Relaxed point defects in Hf3Mg2N6Li2 (R-3m)

Each is one defect in a periodic cell, named by the atoms that it adds and removes. Nearby atoms may have rearranged, and its site needn't be the most stable one. Unless it was free, the lattice is the bulk crystal's, which may come from another functional.

One N vacancy (Hf27Li18Mg18N53), relaxed in r2SCAN:
116
Lattice="4.8008 8.3152 0 -9.6016 0 0 1.6003 12.0109 15.6743" pbc="T T T"
Hf -6.402 5.536 0.021
Hf -4.795 8.318 0.02
Hf 1.594 8.318 0.021
N -6.403 1.847 1.209
N -3.191 1.853 1.206
N -0.013 1.853 1.207
N -4.791 4.625 1.206
N 1.587 4.625 1.206
N -3.203 7.377 1.207
N -0.002 7.377 1.206
N 3.198 7.39 1.208
Mg -6.401 3.69 2.564
Mg -3.249 3.667 2.58
Mg 0.05 3.666 2.58
Mg -4.79 6.462 2.558
Mg -1.601 6.525 2.58
Mg 1.591 6.462 2.559
Mg -3.195 9.242 2.564
Mg -0.005 9.242 2.564
Mg 3.201 9.251 2.558
N -6.399 5.542 3.896
N -3.196 5.543 3.888
N -0.001 5.543 3.889
N -4.798 8.317 3.897
N -1.599 8.318 3.894
N 1.6 8.317 3.896
N -3.197 11.087 3.894
N -0.001 11.087 3.893
N 3.202 11.091 3.888
Hf -7.999 4.622 5.115
Hf -4.801 4.622 5.114
Hf -1.599 4.62 5.096
Hf -6.4 7.392 5.096
Hf -3.202 7.392 5.115
Hf 0.004 7.392 5.115
Hf -4.8 10.161 5.115
Hf -1.599 10.164 5.111
Hf 1.602 10.161 5.114
N -8.003 6.466 6.322
N -4.8 6.466 6.321
N -1.601 6.467 6.322
N -6.402 9.241 6.321
N -3.201 9.239 6.323
N 0 9.239 6.322
N -4.801 12.01 6.322
N -1.6 12.011 6.322
N 1.599 12.01 6.321
Li -6.4 5.548 7.197
Li -3.196 5.54 7.195
Li -0.004 5.541 7.195
Li -4.804 8.313 7.197
Li -1.599 8.316 7.198
Li 1.605 8.314 7.197
Li -3.199 11.087 7.198
Li 0.001 11.088 7.197
Li 3.2 11.093 7.195
Li -6.401 9.242 8.479
Li -3.202 9.238 8.48
Li 0.001 9.24 8.479
Li -4.801 12.008 8.478
Li -1.599 12.011 8.479
Li 1.598 12.01 8.479
Li -3.201 14.782 8.477
Li 0.003 14.781 8.479
Li 3.198 14.784 8.478
N -4.8 8.316 9.35
N 1.6 8.316 9.349
N -1.599 13.858 9.349
N -1.598 8.316 9.35
N -3.199 11.088 9.35
N 0.001 11.087 9.351
N 3.201 11.088 9.35
N 1.602 13.858 9.35
N 4.801 13.859 9.351
Hf -4.802 10.161 10.568
Hf -1.602 10.162 10.564
Hf 1.6 10.162 10.564
Hf -3.202 12.934 10.56
Hf -0.001 12.935 10.564
Hf 3.2 12.934 10.559
Hf -1.6 15.707 10.566
Hf 1.598 15.707 10.568
Hf 4.8 15.706 10.56
N -6.404 9.238 11.779
N -3.201 9.239 11.78
N -0.002 9.238 11.782
N -4.802 12.009 11.78
N -1.602 12.01 11.782
N 1.599 12.01 11.782
N -3.201 14.783 11.78
N -0.002 14.781 11.779
N 3.198 14.782 11.78
Mg -6.401 11.104 13.099
Mg -3.201 11.103 13.1
Mg -0.001 11.087 13.106
Mg -1.616 13.849 13.098
Mg 1.615 13.85 13.099
Mg -4.801 13.858 13.114
Mg -3.217 16.622 13.098
Mg 0.001 16.631 13.118
Mg 3.214 16.622 13.1
N -6.403 12.934 14.465
N -3.196 12.934 14.464
N 0.003 12.942 14.462
N -4.799 15.711 14.464
N -1.584 15.716 14.481
N 1.588 15.715 14.479
N -3.193 18.477 14.462
N 0.002 18.463 14.479
N 3.196 18.476 14.463
Hf -0.001 14.715 15.607
Hf -1.659 17.587 15.607
Hf 1.657 17.587 15.612
Hf -4.802 12.012 15.67
Hf -3.203 14.781 15.67
Hf 3.201 14.781 15.67
